Relaxed surfaces of Er2NiBi2 (R3m)

Miller indices refer to the conventional cell with roughly a = 4.4 Å, c = 21.7 Å. A slab's termination, or an adsorbate's site, needn't be the most stable one. Unless it was free, the lattice is the bulk crystal's, which may come from another functional.

A (10-14) slab (12 Bi, 12 Er and 6 Ni atoms), relaxed in RPBE with the first 19 atoms held:
30
Lattice="9.0911 0 0 0 9.155 0 0 0 24.956" pbc="T T F"
Ni 0.064 6.865 6.869
Bi 2.323 2.29 7.912
Bi 6.922 2.288 7.929
Bi 2.477 6.865 7.874
Bi 6.761 6.866 7.906
Er 4.541 4.458 8.149
Er 0.164 0.004 8.205
Er 4.539 0.12 8.151
Er 0.161 4.573 8.203
Ni 6.824 0 9.615
Ni 6.824 4.577 9.615
Er 2.25 2.289 11.219
Er 2.25 6.866 11.219
Bi 0.058 0 11.276
Bi 4.572 0 11.254
Er 6.928 2.289 11.313
Bi 0.058 4.577 11.276
Bi 4.572 4.577 11.254
Er 6.928 6.866 11.313
Ni 4.542 2.305 12.811
Ni 4.538 6.85 12.811
Er 8.994 4.583 14.299
Er 9.048 9.152 14.289
Er 4.591 0.002 14.423
Er 4.655 4.576 14.459
Bi 2.283 2.408 14.601
Bi 2.288 6.748 14.611
Bi 6.828 2.286 14.654
Bi 6.823 6.871 14.653
Ni 2.206 0.003 15.626

A (10-14) slab with C added as an adsorbate (12 Bi, 1 C, 12 Er and 6 Ni atoms), relaxed in RPBE with the first 19 atoms held:
31
Lattice="9.0911 0 0 0 9.155 0 0 0 24.956" pbc="T T F"
Ni 2.189 0.001 6.82
Bi 6.821 2.288 7.803
Bi 2.269 2.405 7.848
Bi 2.274 6.75 7.842
Bi 6.816 6.867 7.801
Er 4.581 0.002 8.02
Er 4.643 4.576 7.992
Er 8.987 4.582 8.157
Er 9.033 9.152 8.165
Ni 4.52 2.289 9.615
Ni 4.52 6.866 9.615
Er 6.928 2.289 11.143
Er 6.928 6.866 11.143
Bi 0.058 0 11.18
Bi 4.572 0 11.202
Er 2.25 2.289 11.237
Bi 0.058 4.577 11.18
Bi 4.572 4.577 11.202
Er 2.25 6.866 11.237
Ni 6.815 4.58 12.827
Ni 6.813 9.152 12.826
Er 4.528 0.356 14.277
Er 4.515 4.249 14.279
Er 0.095 4.825 14.395
Bi 2.817 6.881 14.412
Bi 6.579 6.858 14.411
Er 0.097 8.967 14.362
Bi 2.159 2.308 14.536
Bi 7.011 2.302 14.522
C 8.629 7.004 15.48
Ni 1.046 6.589 16.244

A (10-14) slab with C added as an adsorbate (12 Bi, 1 C, 12 Er and 6 Ni atoms), relaxed in RPBE with the first 19 atoms held:
31
Lattice="9.0911 0 0 0 9.155 0 0 0 24.956" pbc="T T F"
Ni 0.064 6.865 6.869
Bi 2.323 2.29 7.912
Bi 6.922 2.288 7.929
Bi 2.477 6.865 7.874
Bi 6.761 6.866 7.906
Er 4.541 4.458 8.149
Er 0.164 0.004 8.205
Er 4.539 0.12 8.151
Er 0.161 4.573 8.203
Ni 6.824 0 9.615
Ni 6.824 4.577 9.615
Er 2.25 2.289 11.219
Er 2.25 6.866 11.219
Bi 0.058 0 11.276
Bi 4.572 0 11.254
Er 6.928 2.289 11.313
Bi 0.058 4.577 11.276
Bi 4.572 4.577 11.254
Er 6.928 6.866 11.313
Ni 4.539 2.3 12.827
Ni 4.546 6.874 12.818
Er 8.807 4.548 14.276
Er 0.069 0.058 14.389
Er 4.868 4.592 14.443
Bi 2.271 6.432 14.425
Bi 2.301 2.601 14.469
Er 4.332 0.016 14.559
Bi 6.82 6.971 14.648
Bi 6.79 2.17 14.665
C 2.009 0.532 15.529
Ni 2.485 8.188 16.267

A (10-14) slab with C added as an adsorbate (12 Bi, 1 C, 12 Er and 6 Ni atoms), relaxed in RPBE with the first 19 atoms held:
31
Lattice="9.0911 0 0 0 9.155 0 0 0 24.956" pbc="T T F"
Ni 0.064 6.865 6.869
Bi 2.323 2.29 7.912
Bi 6.922 2.288 7.929
Bi 2.477 6.865 7.874
Bi 6.761 6.866 7.906
Er 4.541 4.458 8.149
Er 0.164 0.004 8.205
Er 4.539 0.12 8.151
Er 0.161 4.573 8.203
Ni 6.824 0 9.615
Ni 6.824 4.577 9.615
Er 2.25 2.289 11.219
Er 2.25 6.866 11.219
Bi 0.058 0 11.276
Bi 4.572 0 11.254
Er 6.928 2.289 11.313
Bi 0.058 4.577 11.276
Bi 4.572 4.577 11.254
Er 6.928 6.866 11.313
Ni 4.616 2.236 12.807
Ni 4.58 6.897 13.009
Ni 2.701 8.788 13.228
C 1.609 7.235 13.539
Er 0.641 5.224 14.162
Er 0.149 8.959 14.32
Bi 2.416 2.242 14.546
Bi 7.165 2.38 14.541
Er 4.837 4.423 14.477
Er 5.006 0.135 14.627
Bi 6.962 6.787 14.67
Bi 3 6.912 15.516

A (10-14) slab (12 Bi, 12 Er and 6 Ni atoms), relaxed in RPBE with the first 19 atoms held:
30
Lattice="9.0911 0 0 0 9.155 0 0 0 24.956" pbc="T T F"
Ni 2.189 0.001 6.82
Bi 6.821 2.288 7.803
Bi 2.269 2.405 7.848
Bi 2.274 6.75 7.842
Bi 6.816 6.867 7.801
Er 4.581 0.002 8.02
Er 4.643 4.576 7.992
Er 8.987 4.582 8.157
Er 9.033 9.152 8.165
Ni 4.52 2.289 9.615
Ni 4.52 6.866 9.615
Er 6.928 2.289 11.143
Er 6.928 6.866 11.143
Bi 0.058 0 11.18
Bi 4.572 0 11.202
Er 2.25 2.289 11.237
Bi 0.058 4.577 11.18
Bi 4.572 4.577 11.202
Er 2.25 6.866 11.237
Ni 6.809 4.586 12.823
Ni 6.809 9.146 12.823
Er 0.155 0.005 14.245
Er 0.151 4.572 14.247
Er 4.531 0.129 14.302
Er 4.534 4.447 14.303
Bi 2.312 2.29 14.547
Bi 6.919 2.288 14.516
Bi 2.475 6.864 14.564
Bi 6.75 6.866 14.551
Ni 0.064 6.865 15.583

A (10-14) slab with CH3 added as an adsorbate (12 Bi, 1 C, 12 Er, 3 H and 6 Ni atoms), relaxed in RPBE with the first 19 atoms held:
34
Lattice="9.0911 0 0 0 9.155 0 0 0 24.956" pbc="T T F"
Ni 0.064 6.865 6.869
Bi 2.323 2.29 7.912
Bi 6.922 2.288 7.929
Bi 2.477 6.865 7.874
Bi 6.761 6.866 7.906
Er 4.541 4.458 8.149
Er 0.164 0.004 8.205
Er 4.539 0.12 8.151
Er 0.161 4.573 8.203
Ni 6.824 0 9.615
Ni 6.824 4.577 9.615
Er 2.25 2.289 11.219
Er 2.25 6.866 11.219
Bi 0.058 0 11.276
Bi 4.572 0 11.254
Er 6.928 2.289 11.313
Bi 0.058 4.577 11.276
Bi 4.572 4.577 11.254
Er 6.928 6.866 11.313
Ni 4.535 2.292 12.803
Ni 4.532 6.862 12.801
Er 9.033 4.579 14.291
Er 4.585 0.003 14.435
Bi 2.302 2.34 14.53
Er 4.586 4.575 14.458
Bi 2.304 6.814 14.528
Er 8.894 9.147 14.474
Bi 6.776 2.355 14.63
Bi 6.769 6.797 14.634
Ni 1.983 0.002 15.713
C 0.358 9.121 16.973
H 8.767 0.834 17.071
H 8.825 8.21 17.073
H 0.979 9.144 17.886

A (10-14) slab with CH3 added as an adsorbate (12 Bi, 1 C, 12 Er, 3 H and 6 Ni atoms), relaxed in RPBE with the first 19 atoms held:
34
Lattice="9.0911 0 0 0 9.155 0 0 0 24.956" pbc="T T F"
Ni 2.189 0.001 6.82
Bi 6.821 2.288 7.803
Bi 2.269 2.405 7.848
Bi 2.274 6.75 7.842
Bi 6.816 6.867 7.801
Er 4.581 0.002 8.02
Er 4.643 4.576 7.992
Er 8.987 4.582 8.157
Er 9.033 9.152 8.165
Ni 4.52 2.289 9.615
Ni 4.52 6.866 9.615
Er 6.928 2.289 11.143
Er 6.928 6.866 11.143
Bi 0.058 0 11.18
Bi 4.572 0 11.202
Er 2.25 2.289 11.237
Bi 0.058 4.577 11.18
Bi 4.572 4.577 11.202
Er 2.25 6.866 11.237
Ni 6.804 4.581 12.836
Ni 6.832 9.145 12.798
Er 4.539 0.043 14.299
Er 4.513 4.503 14.297
Er 0.135 9.15 14.276
Er 0.15 4.445 14.437
Bi 2.383 2.234 14.496
Bi 6.856 2.252 14.49
Bi 2.396 6.88 14.499
Bi 6.821 6.889 14.467
Ni 0.016 6.607 15.716
H 0.597 4.029 16.845
C 0.027 4.983 16.972
H 8.128 4.691 17.361
H 0.567 5.473 17.803
